Relaxed point defects in MgZnSe2 (P-4m2)

Each is one defect in a periodic cell, named by the atoms that it adds and removes. Nearby atoms may have rearranged, and its site needn't be the most stable one. Unless it was free, the lattice is the bulk crystal's, which may come from another functional.

One Zn vacancy (Mg16Se32Zn15, net moment 2 μB), relaxed in r2SCAN+rVV10:
63
Lattice="0 0 -11.6335 -8.1596 8.1596 -5.8167 16.3192 0 11.6335" pbc="T T T"
Zn -6.12 6.136 -14.517
Mg 0.019 0.026 -11.575
Mg -4.069 4.091 -11.633
Mg 0.019 4.054 -11.575
Se -4.089 6.145 -10.122
Se -0.004 6.138 -10.091
Se 0.028 2.04 -10.023
Zn -2.023 2.04 -8.75
Zn -6.12 6.138 -8.728
Zn -2.052 6.132 -8.725
Zn 2.04 6.103 -8.7
Se 2.04 0.028 -7.428
Se -2.058 4.084 -7.359
Se 2.04 4.052 -7.428
Mg 0.026 0.019 -5.875
Mg 4.054 0.019 -5.875
Mg 0.026 4.061 -5.875
Mg 4.054 4.061 -5.875
Mg -4.08 4.08 -5.817
Mg -0.011 8.149 -5.817
Mg 4.091 8.149 -5.817
Se 0.006 2.04 -4.304
Se 4.074 2.04 -4.304
Se 8.153 2.04 -4.282
Se -4.075 6.102 -4.275
Se 0.009 6.095 -4.305
Se 4.07 6.095 -4.305
Se 8.155 6.102 -4.275
Zn -2.021 2.04 -2.906
Zn 2.04 2.04 -2.908
Zn 6.101 2.04 -2.906
Zn 10.2 2.04 -2.919
Zn -2.028 6.107 -2.908
Zn 2.04 6.101 -2.911
Zn 6.107 6.107 -2.908
Se 2.04 0.006 -1.512
Se 6.095 0.009 -1.512
Se 10.2 0.009 -1.522
Se -2.015 4.07 -1.512
Se 2.04 4.074 -1.512
Se 6.095 4.07 -1.512
Se 10.2 4.07 -1.522
Se -2.022 8.155 -1.542
Se 2.04 8.153 -1.535
Se 6.102 8.155 -1.542
Mg 8.149 4.091 0
Mg 4.061 0.026 0.058
Mg 4.061 4.054 0.058
Se 8.169 2.04 1.522
Se 12.23 2.04 1.522
Se 4.084 6.138 1.542
Se 8.169 6.145 1.512
Se 4.052 2.04 1.611
Zn 6.103 2.04 2.883
Zn 10.2 2.04 2.919
Zn 6.132 6.132 2.908
Se 6.138 4.084 4.275
Se 10.2 4.086 4.282
Mg 8.16 0 5.817
Mg 12.239 0 5.817
Mg 8.16 4.08 5.817
Se 12.246 2.04 7.352
Se 14.304 0.009 10.122
